Relaxed structures from a DFT study of SiH2(NEt2)2 adsorbed on Ru(0001), with a quarter layer of O in hcp hollows (2×2)

They can include metastable forms and reference structures, such as a clean host or a free molecule. Learned potentials proposed many of the starting structures, and made any amorphous part.

A slab (C8H22N2O7Ru112Si), relaxed in r2SCAN+rVV10 with the first 56 atoms held:
152
Lattice="14.2712 0 0 -7.1356 12.3592 0 0 0 31" pbc="T T F"
Ru 4.077 0.589 5
Ru 11.213 0.589 5
Ru -0.51 1.471 5
Ru 6.626 1.471 5
Ru 2.039 2.354 5
Ru 9.174 2.354 5
Ru 4.587 3.237 5
Ru 11.723 3.237 5
Ru 0 4.12 5
Ru 7.136 4.12 5
Ru 2.548 5.003 5
Ru 9.684 5.003 5
Ru -2.039 5.885 5
Ru 5.097 5.885 5
Ru 0.51 6.768 5
Ru 7.645 6.768 5
Ru -4.077 7.651 5
Ru 3.058 7.651 5
Ru -1.529 8.534 5
Ru 5.607 8.534 5
Ru 1.019 9.416 5
Ru 8.155 9.416 5
Ru -3.568 10.299 5
Ru 3.568 10.299 5
Ru -1.019 11.182 5
Ru 6.116 11.182 5
Ru -5.606 12.065 5
Ru 1.529 12.065 5
Ru 5.606 0.294 7.126
Ru 12.742 0.294 7.126
Ru 1.019 1.177 7.126
Ru 8.155 1.177 7.126
Ru 3.568 2.06 7.126
Ru 10.703 2.06 7.126
Ru -1.019 2.943 7.126
Ru 6.116 2.943 7.126
Ru 1.529 3.825 7.126
Ru 8.665 3.825 7.126
Ru 4.077 4.708 7.126
Ru 11.213 4.708 7.126
Ru -0.51 5.591 7.126
Ru 6.626 5.591 7.126
Ru 2.039 6.474 7.126
Ru 9.174 6.474 7.126
Ru -2.549 7.357 7.126
Ru 4.587 7.357 7.126
Ru 0 8.239 7.126
Ru 7.136 8.239 7.126
Ru -4.587 9.122 7.126
Ru 2.548 9.122 7.126
Ru -2.039 10.005 7.126
Ru 5.097 10.005 7.126
Ru 0.51 10.888 7.126
Ru 7.645 10.888 7.126
Ru -4.077 11.771 7.126
Ru 3.058 11.771 7.126
Ru 4.067 0.589 9.221
Ru 9.165 2.346 9.241
Ru 0.002 4.12 9.217
Ru 5.096 5.884 9.219
Ru -4.076 7.645 9.216
Ru 1.026 9.398 9.216
Ru 3.579 10.283 9.246
Ru -1.036 11.196 9.245
Ru 6.117 11.174 9.216
Ru 11.226 0.597 9.275
Ru 6.641 1.434 9.317
Ru -0.538 1.474 9.274
Ru 2.05 2.385 9.265
Ru 4.568 3.242 9.283
Ru 11.736 3.209 9.264
Ru 7.149 4.134 9.277
Ru 2.556 4.982 9.261
Ru 9.653 5.015 9.264
Ru -2.025 5.912 9.28
Ru 7.658 6.741 9.27
Ru 0.485 6.761 9.253
Ru 3.079 7.664 9.253
Ru -1.534 8.524 9.252
Ru 5.577 8.547 9.28
Ru 8.17 9.438 9.271
Ru -3.576 10.3 9.282
Ru -5.604 12.031 9.266
Ru 1.509 12.092 9.27
Ru 1.018 1.181 11.262
Ru 10.827 2.053 11.348
Ru 6.112 2.966 11.301
Ru 8.644 3.945 11.349
Ru 11.211 4.708 11.263
Ru 2.008 6.551 11.308
Ru 7.136 8.241 11.269
Ru -2.006 9.976 11.3
Ru 0.53 10.868 11.335
Ru 3.052 11.726 11.272
Ru 12.716 0.364 11.362
Ru 3.501 2.17 11.356
Ru -1.074 2.866 11.367
Ru 1.607 3.831 11.369
Ru 4.016 4.653 11.367
Ru -0.557 5.631 11.363
Ru 6.728 5.582 11.363
Ru 9.13 6.421 11.368
Ru -2.423 7.344 11.373
Ru 4.605 7.412 11.364
Ru 0.004 8.172 11.366
Ru 2.577 9.06 11.37
Ru -4.613 9.205 11.36
Ru 5.013 9.907 11.372
Ru 7.721 10.856 11.371
Ru -4.173 11.69 11.35
Ru 5.6 0.328 11.506
Ru 8.159 1.135 11.504
O 3.827 0.624 12.527
O 9.288 2.486 12.495
O -0.008 4.101 12.51
O 5.116 5.871 12.513
O -4.048 7.657 12.495
O 6.094 11.16 12.495
O 1.529 7.932 12.715
H 0.887 10.441 12.911
H 5.941 0.728 13.069
Si -0.299 11.683 13.325
H 2.648 11.674 13.319
H 6.749 3.01 13.532
N 8.105 0.5 13.836
H -3.821 10.3 14.041
H 10.143 0.824 14.179
C 2.317 12.337 14.15
H 0.088 9.158 14.42
H 5.65 2.031 14.544
C 6.628 2.512 14.511
N -1.18 10.817 14.51
H 4.576 0.007 14.682
H -1.593 8.758 14.657
C 7.799 1.592 14.804
H 8.701 2.204 14.87
C -0.812 9.468 14.958
C -3.597 10.546 15.084
C -2.35 11.411 15.166
H 6.628 3.31 15.255
H 1.823 10.582 15.318
C 2.423 11.489 15.407
H -4.452 11.088 15.493
H 3.463 11.188 15.545
H -3.495 9.61 15.635
H 7.641 1.135 15.789
H -2.115 11.629 16.217
H 2.106 12.034 16.297
C -0.581 9.365 16.459
H -0.214 8.366 16.703
H 0.157 10.093 16.801
H -1.501 9.526 17.023

A slab (C8H22N2O7Ru112Si), relaxed in r2SCAN+rVV10 with the first 56 atoms held:
152
Lattice="14.2712 0 0 -7.1356 12.3592 0 0 0 31" pbc="T T F"
Ru 4.077 0.589 5
Ru 11.213 0.589 5
Ru -0.51 1.471 5
Ru 6.626 1.471 5
Ru 2.039 2.354 5
Ru 9.174 2.354 5
Ru 4.587 3.237 5
Ru 11.723 3.237 5
Ru 0 4.12 5
Ru 7.136 4.12 5
Ru 2.548 5.003 5
Ru 9.684 5.003 5
Ru -2.039 5.885 5
Ru 5.097 5.885 5
Ru 0.51 6.768 5
Ru 7.645 6.768 5
Ru -4.077 7.651 5
Ru 3.058 7.651 5
Ru -1.529 8.534 5
Ru 5.607 8.534 5
Ru 1.019 9.416 5
Ru 8.155 9.416 5
Ru -3.568 10.299 5
Ru 3.568 10.299 5
Ru -1.019 11.182 5
Ru 6.116 11.182 5
Ru -5.606 12.065 5
Ru 1.529 12.065 5
Ru 5.606 0.294 7.126
Ru 12.742 0.294 7.126
Ru 1.019 1.177 7.126
Ru 8.155 1.177 7.126
Ru 3.568 2.06 7.126
Ru 10.703 2.06 7.126
Ru -1.019 2.943 7.126
Ru 6.116 2.943 7.126
Ru 1.529 3.825 7.126
Ru 8.665 3.825 7.126
Ru 4.077 4.708 7.126
Ru 11.213 4.708 7.126
Ru -0.51 5.591 7.126
Ru 6.626 5.591 7.126
Ru 2.039 6.474 7.126
Ru 9.174 6.474 7.126
Ru -2.549 7.357 7.126
Ru 4.587 7.357 7.126
Ru 0 8.239 7.126
Ru 7.136 8.239 7.126
Ru -4.587 9.122 7.126
Ru 2.548 9.122 7.126
Ru -2.039 10.005 7.126
Ru 5.097 10.005 7.126
Ru 0.51 10.888 7.126
Ru 7.645 10.888 7.126
Ru -4.077 11.771 7.126
Ru 3.058 11.771 7.126
Ru 4.085 0.587 9.231
Ru 9.163 2.338 9.237
Ru 0.003 4.118 9.219
Ru 5.096 5.884 9.221
Ru -4.075 7.644 9.218
Ru -1.537 8.514 9.235
Ru 1.025 9.41 9.242
Ru 3.573 10.28 9.25
Ru -1.02 11.202 9.239
Ru 6.113 11.174 9.215
Ru 11.227 0.598 9.262
Ru 6.651 1.445 9.299
Ru -0.531 1.47 9.276
Ru 2.052 2.378 9.273
Ru 4.564 3.247 9.281
Ru 11.737 3.209 9.264
Ru 7.149 4.137 9.27
Ru 2.558 4.979 9.263
Ru 9.657 5.015 9.262
Ru -2.025 5.908 9.278
Ru 7.658 6.744 9.269
Ru 0.484 6.763 9.251
Ru 3.079 7.664 9.257
Ru 5.581 8.547 9.278
Ru 8.174 9.438 9.276
Ru -3.591 10.299 9.281
Ru -5.594 12.037 9.276
Ru 1.512 12.088 9.265
Ru 5.638 0.286 11.348
Ru 1.023 1.179 11.272
Ru 10.823 2.052 11.338
Ru 6.115 2.953 11.285
Ru 8.639 3.941 11.343
Ru 11.21 4.706 11.261
Ru 2.009 6.545 11.301
Ru 7.138 8.24 11.271
Ru -2.01 9.969 11.257
Ru 12.724 0.363 11.36
Ru 3.529 2.162 11.365
Ru -1.072 2.861 11.363
Ru 1.618 3.818 11.372
Ru 4.018 4.65 11.373
Ru -0.557 5.622 11.36
Ru 6.724 5.574 11.365
Ru 9.128 6.415 11.366
Ru -2.422 7.337 11.372
Ru 4.608 7.417 11.364
Ru 0.005 8.168 11.372
Ru 2.579 9.046 11.386
Ru -4.612 9.204 11.371
Ru 5.023 9.912 11.364
Ru 0.435 10.863 11.362
Ru 7.737 10.86 11.371
Ru -4.143 11.695 11.369
Ru 3.061 11.745 11.36
Ru 8.077 1.129 11.539
O 4.024 0.606 12.501
O 9.279 2.479 12.46
O -0.003 4.093 12.508
O 5.113 5.875 12.512
O -4.051 7.65 12.49
O 6.12 11.156 12.495
O 1.509 7.898 12.711
H 0.136 10.513 12.974
H 3.276 12.082 13
Si 1.703 11.357 13.306
H -1.083 12.203 13.604
N 8.014 0.505 13.878
H 3.903 8.234 14.043
H 6.193 1.495 14.18
H 4.266 10.755 14.199
C 6.597 0.486 14.304
H 7.999 3.224 14.307
H 9.838 1.4 14.389
N 2.258 10.346 14.575
C 8.846 1.291 14.828
C 3.673 10.199 14.928
C 4.163 8.758 14.968
H 0.33 9.656 14.966
H 1.563 8.445 15.118
H 5.25 8.746 15.071
C 8.291 2.659 15.193
C 1.346 9.495 15.338
H 8.971 0.685 15.735
H 9.066 3.229 15.708
C -0.832 12.34 15.709
H 3.741 8.193 15.801
H -0.553 11.296 15.831
H 5.228 0.061 15.877
H 7.43 2.595 15.859
H 3.862 10.675 15.9
H 6.806 0.564 16.481
C 1.401 9.738 16.841
H 1.246 10.791 17.084
H 0.63 9.151 17.343
H 2.365 9.439 17.257

A slab (C8H22N2O7Ru112Si), relaxed in r2SCAN+rVV10 with the first 56 atoms held:
152
Lattice="14.2712 0 0 -7.1356 12.3592 0 0 0 31" pbc="T T F"
Ru 4.077 0.589 5
Ru 11.213 0.589 5
Ru -0.51 1.471 5
Ru 6.626 1.471 5
Ru 2.039 2.354 5
Ru 9.174 2.354 5
Ru 4.587 3.237 5
Ru 11.723 3.237 5
Ru 0 4.12 5
Ru 7.136 4.12 5
Ru 2.548 5.003 5
Ru 9.684 5.003 5
Ru -2.039 5.885 5
Ru 5.097 5.885 5
Ru 0.51 6.768 5
Ru 7.645 6.768 5
Ru -4.077 7.651 5
Ru 3.058 7.651 5
Ru -1.529 8.534 5
Ru 5.607 8.534 5
Ru 1.019 9.416 5
Ru 8.155 9.416 5
Ru -3.568 10.299 5
Ru 3.568 10.299 5
Ru -1.019 11.182 5
Ru 6.116 11.182 5
Ru -5.606 12.065 5
Ru 1.529 12.065 5
Ru 5.606 0.294 7.126
Ru 12.742 0.294 7.126
Ru 1.019 1.177 7.126
Ru 8.155 1.177 7.126
Ru 3.568 2.06 7.126
Ru 10.703 2.06 7.126
Ru -1.019 2.943 7.126
Ru 6.116 2.943 7.126
Ru 1.529 3.825 7.126
Ru 8.665 3.825 7.126
Ru 4.077 4.708 7.126
Ru 11.213 4.708 7.126
Ru -0.51 5.591 7.126
Ru 6.626 5.591 7.126
Ru 2.039 6.474 7.126
Ru 9.174 6.474 7.126
Ru -2.549 7.357 7.126
Ru 4.587 7.357 7.126
Ru 0 8.239 7.126
Ru 7.136 8.239 7.126
Ru -4.587 9.122 7.126
Ru 2.548 9.122 7.126
Ru -2.039 10.005 7.126
Ru 5.097 10.005 7.126
Ru 0.51 10.888 7.126
Ru 7.645 10.888 7.126
Ru -4.077 11.771 7.126
Ru 3.058 11.771 7.126
Ru 4.082 0.589 9.225
Ru 9.17 2.357 9.216
Ru -0.007 4.112 9.212
Ru 5.098 5.894 9.224
Ru 0.508 6.738 9.247
Ru -4.074 7.65 9.225
Ru 3.076 7.66 9.249
Ru -1.535 8.513 9.227
Ru 1.011 9.418 9.243
Ru 6.114 11.173 9.227
Ru 1.516 12.082 9.244
Ru 11.231 0.601 9.283
Ru 6.627 1.448 9.263
Ru -0.534 1.468 9.277
Ru 2.056 2.373 9.277
Ru 4.557 3.243 9.275
Ru 11.732 3.202 9.272
Ru 7.152 4.146 9.271
Ru 2.553 4.98 9.28
Ru 9.652 5.008 9.271
Ru -2.023 5.895 9.257
Ru 7.656 6.74 9.275
Ru 5.574 8.542 9.279
Ru 8.183 9.437 9.282
Ru -3.568 10.302 9.304
Ru 3.578 10.274 9.26
Ru -1.014 11.201 9.264
Ru -5.589 12.035 9.284
Ru 1.024 1.173 11.276
Ru 8.107 1.169 11.322
Ru 6.112 2.956 11.266
Ru 11.211 4.703 11.264
Ru 2.051 6.485 11.291
Ru -2.498 7.309 11.34
Ru -0.068 8.189 11.314
Ru 7.139 8.241 11.273
Ru -1.931 9.963 11.325
Ru 0.525 11.03 11.35
Ru 3.051 11.768 11.277
Ru 5.675 0.306 11.35
Ru 12.719 0.377 11.375
Ru 10.8 2.049 11.369
Ru 3.538 2.156 11.375
Ru -1.076 2.865 11.368
Ru 1.617 3.805 11.377
Ru 8.63 3.926 11.37
Ru 4.011 4.644 11.373
Ru -0.561 5.624 11.379
Ru 6.711 5.581 11.373
Ru 9.111 6.402 11.37
Ru 4.565 7.439 11.362
Ru 2.558 9.117 11.415
Ru -4.609 9.21 11.382
Ru 5.06 9.935 11.366
Ru 7.749 10.868 11.377
Ru -4.12 11.706 11.382
H 0.552 6.721 12.341
O 4.08 0.603 12.512
O 9.176 2.372 12.506
O -0.004 4.056 12.521
O 5.083 5.891 12.507
O -4.087 7.647 12.5
O 6.125 11.183 12.507
O -0.766 9.113 13.066
H 2.72 9.287 13.057
H 2.961 11.371 13.274
Si 0.898 9.28 13.368
N 0.898 11.064 13.643
H 6.834 1.228 13.811
H 9.208 0.437 13.884
C 2.176 11.717 13.994
H 3.08 7.643 14.124
H -1.145 11.187 14.082
H -1.067 6.657 14.334
H 1.956 6.322 14.363
C -0.216 11.538 14.529
N 1.187 8.266 14.723
C 6.854 0.677 14.757
C 2.278 7.293 14.778
H 5.926 0.905 15.283
C -0.647 6.658 15.342
H 7.685 1.058 15.353
H 0.024 5.802 15.432
C 2.729 11.367 15.368
H -0.666 8.788 15.528
H 2.885 10.293 15.468
H -0.116 11.033 15.499
H 3.682 11.879 15.51
C 0.059 7.978 15.623
H 3.724 6.431 16.105
H -1.466 6.516 16.05
C 2.846 7.076 16.172
H 2.049 11.69 16.159
H 3.15 8.023 16.623
H 0.421 8 16.657
H 2.131 6.593 16.84

A slab (O7Ru112), relaxed in r2SCAN+rVV10 with the first 56 atoms held:
119
Lattice="14.2712 0 0 -7.1356 12.3592 0 0 0 24" pbc="T T F"
Ru 4.077 0.589 5
Ru 11.213 0.589 5
Ru -0.51 1.471 5
Ru 6.626 1.471 5
Ru 2.039 2.354 5
Ru 9.174 2.354 5
Ru 4.587 3.237 5
Ru 11.723 3.237 5
Ru 0 4.12 5
Ru 7.136 4.12 5
Ru 2.548 5.003 5
Ru 9.684 5.003 5
Ru -2.039 5.885 5
Ru 5.097 5.885 5
Ru 0.51 6.768 5
Ru 7.645 6.768 5
Ru -4.077 7.651 5
Ru 3.058 7.651 5
Ru -1.529 8.534 5
Ru 5.607 8.534 5
Ru 1.019 9.416 5
Ru 8.155 9.416 5
Ru -3.568 10.299 5
Ru 3.568 10.299 5
Ru -1.019 11.182 5
Ru 6.116 11.182 5
Ru -5.606 12.065 5
Ru 1.529 12.065 5
Ru 5.606 0.294 7.126
Ru 12.742 0.294 7.126
Ru 1.019 1.177 7.126
Ru 8.155 1.177 7.126
Ru 3.568 2.06 7.126
Ru 10.703 2.06 7.126
Ru -1.019 2.943 7.126
Ru 6.116 2.943 7.126
Ru 1.529 3.825 7.126
Ru 8.665 3.825 7.126
Ru 4.077 4.708 7.126
Ru 11.213 4.708 7.126
Ru -0.51 5.591 7.126
Ru 6.626 5.591 7.126
Ru 2.039 6.474 7.126
Ru 9.174 6.474 7.126
Ru -2.549 7.357 7.126
Ru 4.587 7.357 7.126
Ru 0 8.239 7.126
Ru 7.136 8.239 7.126
Ru -4.587 9.122 7.126
Ru 2.548 9.122 7.126
Ru -2.039 10.005 7.126
Ru 5.097 10.005 7.126
Ru 0.51 10.888 7.126
Ru 7.645 10.888 7.126
Ru -4.077 11.771 7.126
Ru 3.058 11.771 7.126
Ru 4.075 0.588 9.217
Ru 9.172 2.353 9.216
Ru -0.002 4.119 9.22
Ru 5.096 5.884 9.222
Ru -4.074 7.645 9.218
Ru -1.535 8.514 9.243
Ru 3.583 10.286 9.243
Ru 6.116 11.176 9.218
Ru 11.221 0.599 9.278
Ru 6.632 1.446 9.28
Ru -0.54 1.472 9.28
Ru 2.052 2.377 9.279
Ru 4.558 3.245 9.28
Ru 11.728 3.204 9.279
Ru 7.155 4.138 9.276
Ru 2.553 4.982 9.263
Ru 9.654 5.007 9.277
Ru -2.024 5.912 9.282
Ru 7.657 6.74 9.276
Ru 0.487 6.766 9.255
Ru 3.075 7.663 9.253
Ru 5.575 8.547 9.282
Ru 1.019 9.414 9.254
Ru 8.175 9.44 9.279
Ru -3.584 10.305 9.279
Ru -1.015 11.194 9.263
Ru -5.595 12.037 9.282
Ru 1.514 12.072 9.265
Ru 1.015 1.178 11.277
Ru 6.11 2.948 11.277
Ru 11.21 4.705 11.274
Ru 2.008 6.556 11.315
Ru 7.137 8.242 11.274
Ru -1.975 9.986 11.274
Ru 0.485 10.952 11.31
Ru 3.014 11.713 11.274
Ru 5.696 0.273 11.369
Ru 12.704 0.363 11.368
Ru 8.097 1.106 11.366
Ru 10.787 2.03 11.373
Ru 3.534 2.152 11.369
Ru -1.088 2.86 11.369
Ru 1.616 3.82 11.37
Ru 8.635 3.905 11.37
Ru 4.012 4.652 11.368
Ru -0.558 5.633 11.366
Ru 6.728 5.571 11.369
Ru 9.126 6.406 11.368
Ru -2.421 7.339 11.372
Ru 4.597 7.422 11.366
Ru 0.003 8.21 11.394
Ru 2.567 9.095 11.397
Ru -4.603 9.207 11.369
Ru 5.012 9.915 11.372
Ru 7.742 10.863 11.373
Ru -4.126 11.702 11.374
O 4.08 0.596 12.493
O 9.17 2.345 12.497
O -0.007 4.095 12.499
O 5.113 5.874 12.498
O -4.053 7.65 12.482
O 6.106 11.164 12.482
O 1.524 7.956 12.701

The free adsorbate (C8H22N2Si), relaxed in r2SCAN+rVV10:
33
C8H22N2Si
Si -0.13 0.115 -1.408
H 0.472 -0.831 -2.385
H -1.079 1.037 -2.082
C -0.193 -1.292 1.974
C -0.551 -1.753 0.565
N -1.117 -0.7 -0.266
C -2.528 -0.416 -0.058
C -3.462 -1.42 -0.725
H 0.56 -0.503 1.933
H -1.067 -0.9 2.496
H 0.206 -2.119 2.566
H 0.348 -2.139 0.073
H -1.247 -2.6 0.617
H -2.741 -0.373 1.018
H -2.74 0.583 -0.45
H -3.277 -2.435 -0.371
H -3.318 -1.409 -1.807
H -4.506 -1.179 -0.513
C 3.274 -0.293 0.107
C 2.61 0.449 -1.05
N 1.257 0.911 -0.772
C 1.198 1.964 0.235
C -0.127 2.707 0.261
H 2.695 -1.178 0.38
H 3.364 0.338 0.992
H 4.278 -0.615 -0.174
H 3.23 1.314 -1.326
H 2.578 -0.203 -1.925
H 1.397 1.564 1.24
H 2.005 2.679 0.027
H -0.342 3.165 -0.705
H -0.954 2.04 0.516
H -0.093 3.494 1.015

A slab (C8H22N2O7Ru112Si), relaxed in rev-vdW-DF2 with the first 56 atoms held:
152
Lattice="14.3468 0 0 -7.1734 12.4247 0 0 0 31.1643" pbc="T T F"
Ru 4.099 0.592 5.027
Ru 11.272 0.592 5.027
Ru -0.513 1.479 5.027
Ru 6.661 1.479 5.027
Ru 2.05 2.366 5.027
Ru 9.223 2.366 5.027
Ru 4.611 3.254 5.027
Ru 11.785 3.254 5.027
Ru 0 4.142 5.027
Ru 7.174 4.142 5.027
Ru 2.562 5.029 5.027
Ru 9.735 5.029 5.027
Ru -2.05 5.916 5.027
Ru 5.124 5.916 5.027
Ru 0.513 6.804 5.027
Ru 7.686 6.804 5.027
Ru -4.099 7.692 5.027
Ru 3.074 7.692 5.027
Ru -1.537 8.579 5.027
Ru 5.637 8.579 5.027
Ru 1.024 9.466 5.027
Ru 8.198 9.466 5.027
Ru -3.587 10.354 5.027
Ru 3.587 10.354 5.027
Ru -1.024 11.241 5.027
Ru 6.148 11.241 5.027
Ru -5.636 12.129 5.027
Ru 1.537 12.129 5.027
Ru 5.636 0.296 7.164
Ru 12.809 0.296 7.164
Ru 1.024 1.183 7.164
Ru 8.198 1.183 7.164
Ru 3.587 2.071 7.164
Ru 10.76 2.071 7.164
Ru -1.024 2.959 7.164
Ru 6.148 2.959 7.164
Ru 1.537 3.845 7.164
Ru 8.711 3.845 7.164
Ru 4.099 4.733 7.164
Ru 11.272 4.733 7.164
Ru -0.513 5.621 7.164
Ru 6.661 5.621 7.164
Ru 2.05 6.508 7.164
Ru 9.223 6.508 7.164
Ru -2.562 7.396 7.164
Ru 4.611 7.396 7.164
Ru 0 8.283 7.164
Ru 7.174 8.283 7.164
Ru -4.611 9.17 7.164
Ru 2.561 9.17 7.164
Ru -2.05 10.058 7.164
Ru 5.124 10.058 7.164
Ru 0.513 10.946 7.164
Ru 7.686 10.946 7.164
Ru -4.099 11.833 7.164
Ru 3.074 11.833 7.164
Ru 4.091 0.593 9.274
Ru 11.286 0.6 9.323
Ru -0.539 1.481 9.321
Ru 2.059 2.396 9.313
Ru 9.213 2.358 9.293
Ru 11.796 3.229 9.312
Ru 4.593 3.26 9.328
Ru 0.002 4.142 9.267
Ru 7.187 4.155 9.324
Ru 2.568 5.011 9.308
Ru 9.706 5.04 9.313
Ru -2.036 5.942 9.326
Ru 5.122 5.916 9.269
Ru 0.489 6.795 9.3
Ru 7.697 6.779 9.316
Ru -4.097 7.686 9.268
Ru 3.094 7.702 9.3
Ru -1.542 8.573 9.303
Ru 5.608 8.591 9.326
Ru 1.032 9.449 9.265
Ru 8.213 9.487 9.318
Ru 3.597 10.338 9.294
Ru -3.593 10.354 9.331
Ru 6.149 11.235 9.267
Ru -1.042 11.254 9.296
Ru -5.634 12.097 9.313
Ru 1.519 12.154 9.315
Ru 6.674 1.446 9.363
Ru 1.023 1.187 11.324
Ru 11.27 4.733 11.326
Ru 7.174 8.284 11.331
Ru 3.069 11.79 11.331
Ru 12.784 0.366 11.422
Ru 10.881 2.064 11.408
Ru 3.522 2.18 11.414
Ru -1.077 2.886 11.425
Ru 6.144 2.984 11.359
Ru 1.613 3.851 11.428
Ru 8.686 3.961 11.413
Ru 4.039 4.68 11.425
Ru 6.758 5.61 11.424
Ru -0.561 5.661 11.422
Ru 9.178 6.456 11.427
Ru 2.019 6.584 11.373
Ru -2.442 7.383 11.431
Ru 4.63 7.452 11.424
Ru 0.01 8.22 11.419
Ru 2.583 9.11 11.425
Ru -4.638 9.252 11.421
Ru -2.017 10.032 11.368
Ru 5.044 9.963 11.429
Ru 0.531 10.931 11.39
Ru 7.759 10.915 11.431
Ru -4.193 11.754 11.409
Ru 8.199 1.141 11.546
Ru 5.636 0.331 11.558
O 3.854 0.627 12.589
O 9.329 2.486 12.559
O -0.007 4.124 12.578
O 5.141 5.903 12.58
O -4.073 7.697 12.562
O 6.125 11.223 12.563
O 1.538 7.972 12.783
H 0.893 10.473 12.97
H 5.98 0.72 13.151
Si -0.296 11.736 13.405
H 2.664 11.709 13.357
H 6.674 2.905 13.724
N 8.167 0.456 13.961
H -3.879 10.221 14.158
C 2.353 12.353 14.224
H 10.22 0.782 14.256
H 0.101 9.203 14.495
N -1.224 10.832 14.547
C 6.661 2.414 14.719
H -2.654 12.353 14.677
H 5.71 1.874 14.829
H -1.572 8.762 14.789
C 7.897 1.556 14.932
H 8.782 2.212 14.909
C -0.802 9.511 15.046
C -3.629 10.514 15.191
C -2.403 11.421 15.204
H 1.928 10.539 15.354
H 6.672 3.224 15.465
C 2.51 11.466 15.454
H -4.492 11.053 15.609
H 3.569 11.186 15.557
H -3.485 9.597 15.781
H 7.848 1.114 15.944
H -2.152 11.697 16.247
H 2.203 11.98 16.376
C -0.533 9.473 16.55
H -0.13 8.487 16.824
H 0.199 10.238 16.85
H -1.449 9.633 17.135

A slab (C8H22N2O7Ru112Si), relaxed in vdW-DF2 with the first 56 atoms held:
152
Lattice="14.7878 0 0 -7.3939 12.8066 0 0 0 32.1222" pbc="T T F"
Ru 4.225 0.61 5.181
Ru 11.619 0.61 5.181
Ru -0.529 1.524 5.181
Ru 6.866 1.524 5.181
Ru 2.113 2.439 5.181
Ru 9.506 2.439 5.181
Ru 4.753 3.354 5.181
Ru 12.147 3.354 5.181
Ru 0 4.269 5.181
Ru 7.394 4.269 5.181
Ru 2.64 5.184 5.181
Ru 10.035 5.184 5.181
Ru -2.113 6.098 5.181
Ru 5.282 6.098 5.181
Ru 0.528 7.013 5.181
Ru 7.922 7.013 5.181
Ru -4.225 7.928 5.181
Ru 3.169 7.928 5.181
Ru -1.584 8.843 5.181
Ru 5.81 8.843 5.181
Ru 1.056 9.757 5.181
Ru 8.45 9.757 5.181
Ru -3.697 10.672 5.181
Ru 3.697 10.672 5.181
Ru -1.056 11.587 5.181
Ru 6.337 11.587 5.181
Ru -5.809 12.502 5.181
Ru 1.584 12.502 5.181
Ru 5.809 0.305 7.384
Ru 13.203 0.305 7.384
Ru 1.056 1.22 7.384
Ru 8.45 1.22 7.384
Ru 3.697 2.135 7.384
Ru 11.09 2.135 7.384
Ru -1.056 3.05 7.384
Ru 6.337 3.05 7.384
Ru 1.584 3.963 7.384
Ru 8.979 3.963 7.384
Ru 4.225 4.878 7.384
Ru 11.619 4.878 7.384
Ru -0.528 5.793 7.384
Ru 6.866 5.793 7.384
Ru 2.113 6.708 7.384
Ru 9.506 6.708 7.384
Ru -2.641 7.623 7.384
Ru 4.753 7.623 7.384
Ru 0 8.537 7.384
Ru 7.394 8.537 7.384
Ru -4.753 9.452 7.384
Ru 2.64 9.452 7.384
Ru -2.113 10.367 7.384
Ru 5.282 10.367 7.384
Ru 0.528 11.282 7.384
Ru 7.922 11.282 7.384
Ru -4.225 12.197 7.384
Ru 3.169 12.197 7.384
Ru -0.005 4.266 9.543
Ru 5.279 6.098 9.547
Ru -4.225 7.923 9.545
Ru 6.338 11.581 9.545
Ru 4.229 0.612 9.565
Ru 11.635 0.623 9.615
Ru -0.567 1.526 9.615
Ru 6.861 1.493 9.612
Ru 9.496 2.43 9.554
Ru 2.12 2.474 9.602
Ru 12.152 3.319 9.611
Ru 4.722 3.37 9.61
Ru 7.413 4.289 9.612
Ru 2.644 5.165 9.594
Ru 9.998 5.189 9.608
Ru -2.101 6.129 9.615
Ru 0.499 7.001 9.584
Ru 7.933 6.98 9.611
Ru 3.191 7.941 9.586
Ru -1.592 8.846 9.609
Ru 5.776 8.857 9.615
Ru 1.062 9.749 9.554
Ru 8.47 9.782 9.61
Ru -3.694 10.673 9.642
Ru 3.708 10.655 9.573
Ru -1.068 11.6 9.615
Ru -5.807 12.466 9.601
Ru 1.558 12.516 9.58
Ru 1.048 1.225 11.664
Ru 8.422 1.185 11.739
Ru 6.327 3.067 11.679
Ru 11.613 4.874 11.672
Ru 2.082 6.786 11.717
Ru 7.394 8.539 11.673
Ru 3.153 12.149 11.661
Ru 13.16 0.389 11.787
Ru 11.197 2.106 11.786
Ru 3.625 2.269 11.762
Ru -1.136 2.956 11.785
Ru 1.672 3.969 11.78
Ru 8.943 4.06 11.784
Ru 4.151 4.819 11.778
Ru -0.59 5.839 11.773
Ru 6.984 5.767 11.786
Ru 9.445 6.628 11.782
Ru -2.504 7.599 11.783
Ru 4.769 7.694 11.776
Ru 0.003 8.444 11.752
Ru 2.69 9.399 11.791
Ru -4.788 9.542 11.774
Ru 5.18 10.261 11.788
Ru -2.07 10.354 11.79
Ru 8.013 11.25 11.782
Ru 0.563 11.33 11.805
Ru -4.331 12.119 11.757
Ru 5.875 0.347 11.934
O 4.006 0.669 12.909
O 9.518 2.442 12.923
O -0.017 4.248 12.917
O 5.303 6.091 12.916
O -4.2 7.911 12.896
O 6.316 11.563 12.899
O 1.598 8.226 13.134
H 0.899 10.726 13.349
H 6.191 0.384 13.693
Si -0.331 11.851 13.945
H 2.55 12.32 14.181
H -0.271 9.075 14.507
H -4.385 10.03 14.459
N -1.63 10.701 14.458
H -3.095 12.204 14.725
H -1.925 8.642 14.879
H 7.094 2.333 15.066
C -1.153 9.394 15.06
C -2.784 11.296 15.238
C 2.174 12.334 15.214
N 0.692 12.468 15.206
C -3.994 10.369 15.419
H 2.324 10.168 15.451
H 9.994 0.428 15.666
H 8.729 2.33 15.727
C 7.693 2.064 15.941
H -4.786 10.925 15.926
C 2.681 11.077 15.943
H 3.775 11.058 15.932
H -3.765 9.487 16.019
H -2.422 11.593 16.229
C 7.546 0.562 16.264
H 6.49 0.329 16.418
C -0.807 9.441 16.563
H 7.349 2.665 16.787
H -0.377 8.477 16.846
H -0.07 10.216 16.778
H 2.347 11.062 16.983
H 8.054 0.329 17.207
H -1.684 9.61 17.19
